Relaxed structures: Fm-3m Li2S(111) on Fm-3m CaS(100)

6 cells of Li2S(111) on 5 of CaS(100), with [10-1] along [011]; the film is strained by +0.4% and −3.4% in the plane and +0.7% along its normal. The learned potential PET-MAD placed the film on the substrate, for up to three pairs of terminations. DFT then relaxed up to 6 Å on each side of the interface, with the rest of the substrate held and the rest of the film rigid, and the same atoms of each slab alone.

The interface (35 Ca, 72 Li and 71 S atoms), relaxed in r2SCAN+rVV10:
178
Lattice="4.0193 0 0 0 20.0965 0 0 0 51.2" pbc="T T F"
S 2.013 2.008 6.892
S 2.013 6.027 6.892
S 2.013 10.046 6.892
S 2.013 14.066 6.892
S 2.013 18.085 6.892
Ca 0.003 4.017 6.974
Ca 0.003 8.036 6.974
Ca 0.003 12.055 6.974
Ca 0.003 16.074 6.974
Ca 0.003 20.094 6.974
Ca 2.012 2.009 9.732
Ca 2.012 6.028 9.732
Ca 2.012 10.048 9.732
Ca 2.012 14.067 9.732
Ca 2.012 18.086 9.732
S 0.001 -0.001 9.767
S 0.001 4.019 9.767
S 0.001 8.038 9.767
S 0.001 12.057 9.767
S 0.001 16.076 9.767
Ca 0 0 12.59
S 2.01 2.01 12.59
Ca 0 4.019 12.59
S 2.01 6.029 12.59
Ca 0 8.039 12.59
S 2.01 10.048 12.59
Ca 0 12.058 12.59
S 2.01 14.068 12.59
Ca 0 16.077 12.59
S 2.01 18.087 12.59
S 0 0 15.432
Ca 2.01 2.01 15.432
S 0 4.019 15.432
Ca 2.01 6.029 15.432
S 0 8.039 15.432
Ca 2.01 10.048 15.432
S 0 12.058 15.432
Ca 2.01 14.068 15.432
S 0 16.077 15.432
Ca 2.01 18.087 15.432
Ca 0 0 18.274
S 2.01 2.01 18.274
Ca 0 4.019 18.274
S 2.01 6.029 18.274
Ca 0 8.039 18.274
S 2.01 10.048 18.274
Ca 0 12.058 18.274
S 2.01 14.068 18.274
Ca 0 16.077 18.274
S 2.01 18.087 18.274
S 4.009 0.001 21.136
Ca 2.001 2.033 21.128
S 4.015 4.029 21.108
Ca 2.014 6.05 21.093
S 0.005 8.042 21.085
Ca 2.011 10.046 21.08
S 0.007 12.045 21.09
Ca 2.022 14.036 21.095
S 0.001 16.064 21.109
Ca 2 18.067 21.131
Ca 0.041 0 23.915
Ca 3.929 4.106 23.92
S 2.037 6.091 23.898
Ca 0.073 8.076 23.901
S 1.99 10.036 23.871
Ca 4.004 11.995 23.923
S 2.079 13.995 23.894
Ca 0 15.985 23.903
S 1.986 2.065 23.977
S 1.95 18.032 23.982
Li 2.829 6.59 26.246
Li 1.31 10.184 26.248
Li 1.428 3.1 26.31
Li 2.882 13.773 26.302
Li 1.302 17.19 26.431
Li 3.028 0.116 26.896
S 3.283 4.406 27.026
S 0.941 7.891 27.003
S 3.24 11.416 27.005
S 0.958 14.842 27.154
S 1.044 1.129 27.4
S 3.236 18.032 27.394
Li 1.107 5.596 27.918
Li 3.084 9.06 27.889
Li 1.124 12.52 27.923
Li 3.044 15.816 28.094
Li 3.156 2.332 28.156
Li 1.156 19.03 28.25
Li 1.064 7.952 29.544
Li 3.147 4.602 29.608
Li 3.148 11.336 29.553
Li 1.056 14.692 29.636
Li 1.101 1.242 29.774
Li 3.153 17.997 29.779
S 1.125 5.703 30.424
S 3.094 9.062 30.415
S 1.123 12.418 30.441
S 3.113 2.377 30.539
S 3.09 15.754 30.533
S 1.126 19.109 30.599
Li 3.116 0.115 31.333
Li 1.107 3.464 31.333
Li 3.116 6.814 31.333
Li 1.107 10.163 31.333
Li 3.116 13.512 31.333
Li 1.107 16.862 31.333
Li 3.119 2.374 32.961
Li 1.109 5.724 32.961
Li 3.119 9.073 32.961
Li 1.109 12.422 32.961
Li 3.119 15.772 32.961
Li 1.109 19.121 32.961
S 3.118 0.128 33.794
S 1.108 3.478 33.794
S 3.118 6.827 33.794
S 1.108 10.176 33.794
S 3.118 13.526 33.794
S 1.108 16.875 33.794
Li 1.107 1.231 34.625
Li 3.116 4.581 34.625
Li 1.107 7.93 34.625
Li 3.116 11.279 34.625
Li 1.107 14.629 34.625
Li 3.116 17.978 34.625
Li 3.119 0.141 36.252
Li 1.109 3.491 36.252
Li 3.119 6.84 36.252
Li 1.109 10.19 36.252
Li 3.119 13.539 36.252
Li 1.109 16.888 36.252
S 1.108 1.244 37.085
S 3.118 4.594 37.085
S 1.108 7.943 37.085
S 3.118 11.293 37.085
S 1.108 14.642 37.085
S 3.118 17.992 37.085
Li 3.116 2.348 37.916
Li 1.107 5.697 37.916
Li 3.116 9.046 37.916
Li 1.107 12.396 37.916
Li 3.116 15.745 37.916
Li 1.107 19.095 37.916
Li 1.109 1.258 39.544
Li 3.119 4.607 39.544
Li 1.109 7.957 39.544
Li 3.119 11.306 39.544
Li 1.109 14.655 39.544
Li 3.119 18.005 39.544
S 3.115 2.357 40.359
S 1.106 5.707 40.359
S 3.115 9.056 40.359
S 1.106 12.405 40.359
S 3.115 15.755 40.359
S 1.106 19.104 40.359
Li 3.114 0.108 41.2
Li 1.104 3.457 41.2
Li 3.114 6.807 41.2
Li 1.104 10.156 41.2
Li 3.114 13.505 41.2
Li 1.104 16.855 41.2
Li 3.121 2.371 42.804
Li 1.112 5.72 42.804
Li 3.121 9.069 42.804
Li 1.112 12.419 42.804
Li 3.121 15.768 42.804
Li 1.112 19.118 42.804
S 3.116 0.128 43.673
S 1.106 3.478 43.673
S 3.116 6.827 43.673
S 1.106 10.177 43.673
S 3.116 13.526 43.673
S 1.106 16.875 43.673
Li 1.104 1.232 44.365
Li 3.114 4.581 44.365
Li 1.104 7.931 44.365
Li 3.114 11.28 44.365
Li 1.104 14.63 44.365
Li 3.114 17.979 44.365

The strained slab of Fm-3m Li2S(111) alone (72 Li and 36 S atoms), relaxed in r2SCAN+rVV10:
108
Lattice="4.0193 0 0 0 20.0965 0 0 0 32" pbc="T T F"
Li 3.119 0.138 7.079
Li 1.112 3.489 7.085
Li 3.118 6.835 7.078
Li 1.108 10.186 7.08
Li 3.119 13.534 7.079
Li 1.109 16.885 7.08
S 1.108 1.242 7.769
S 3.117 4.591 7.77
S 1.108 7.94 7.768
S 3.118 11.29 7.769
S 1.108 14.639 7.768
S 3.118 17.989 7.769
Li 3.117 2.353 8.63
Li 1.106 5.706 8.632
Li 3.116 9.052 8.628
Li 1.108 12.403 8.631
Li 3.117 15.751 8.628
Li 1.107 19.102 8.63
Li 1.108 1.258 10.235
Li 3.117 4.607 10.235
Li 1.107 7.957 10.235
Li 3.116 11.306 10.235
Li 1.107 14.657 10.235
Li 3.115 18.004 10.235
S 3.115 2.359 11.077
S 1.105 5.709 11.077
S 3.115 9.058 11.076
S 1.105 12.407 11.077
S 3.115 15.756 11.076
S 1.105 19.106 11.076
Li 3.114 0.109 11.889
Li 1.104 3.458 11.889
Li 3.114 6.808 11.889
Li 1.104 10.157 11.889
Li 3.114 13.506 11.889
Li 1.104 16.856 11.889
Li 3.116 2.368 13.517
Li 1.106 5.718 13.517
Li 3.116 9.067 13.517
Li 1.106 12.416 13.517
Li 3.116 15.766 13.517
Li 1.106 19.115 13.517
S 3.115 0.122 14.35
S 1.105 3.471 14.35
S 3.115 6.821 14.35
S 1.105 10.17 14.35
S 3.115 13.52 14.35
S 1.105 16.869 14.35
Li 1.104 1.225 15.181
Li 3.114 4.575 15.181
Li 1.104 7.924 15.181
Li 3.114 11.273 15.181
Li 1.104 14.623 15.181
Li 3.114 17.972 15.181
Li 3.116 0.135 16.809
Li 1.106 3.485 16.809
Li 3.116 6.834 16.809
Li 1.106 10.184 16.809
Li 3.116 13.533 16.809
Li 1.106 16.882 16.809
S 1.105 1.238 17.642
S 3.115 4.588 17.642
S 1.105 7.937 17.642
S 3.115 11.287 17.642
S 1.105 14.636 17.642
S 3.115 17.986 17.642
Li 3.114 2.342 18.473
Li 1.104 5.691 18.473
Li 3.114 9.04 18.473
Li 1.104 12.39 18.473
Li 3.114 15.739 18.473
Li 1.104 19.089 18.473
Li 1.106 1.252 20.101
Li 3.116 4.601 20.101
Li 1.106 7.95 20.101
Li 3.116 11.3 20.101
Li 1.106 14.649 20.101
Li 3.116 17.999 20.101
S 3.112 2.351 20.916
S 1.103 5.7 20.916
S 3.112 9.05 20.916
S 1.103 12.399 20.916
S 3.112 15.749 20.916
S 1.103 19.098 20.916
Li 3.111 0.102 21.756
Li 1.101 3.451 21.756
Li 3.111 6.801 21.756
Li 1.101 10.15 21.756
Li 3.111 13.499 21.756
Li 1.101 16.849 21.756
Li 3.119 2.365 23.361
Li 1.109 5.714 23.361
Li 3.119 9.063 23.361
Li 1.109 12.413 23.361
Li 3.119 15.762 23.361
Li 1.109 19.112 23.361
S 3.113 0.122 24.23
S 1.103 3.472 24.23
S 3.113 6.821 24.23
S 1.103 10.171 24.23
S 3.113 13.52 24.23
S 1.103 16.869 24.23
Li 1.101 1.226 24.922
Li 3.111 4.575 24.922
Li 1.101 7.925 24.922
Li 3.111 11.274 24.922
Li 1.101 14.623 24.922
Li 3.111 17.973 24.922
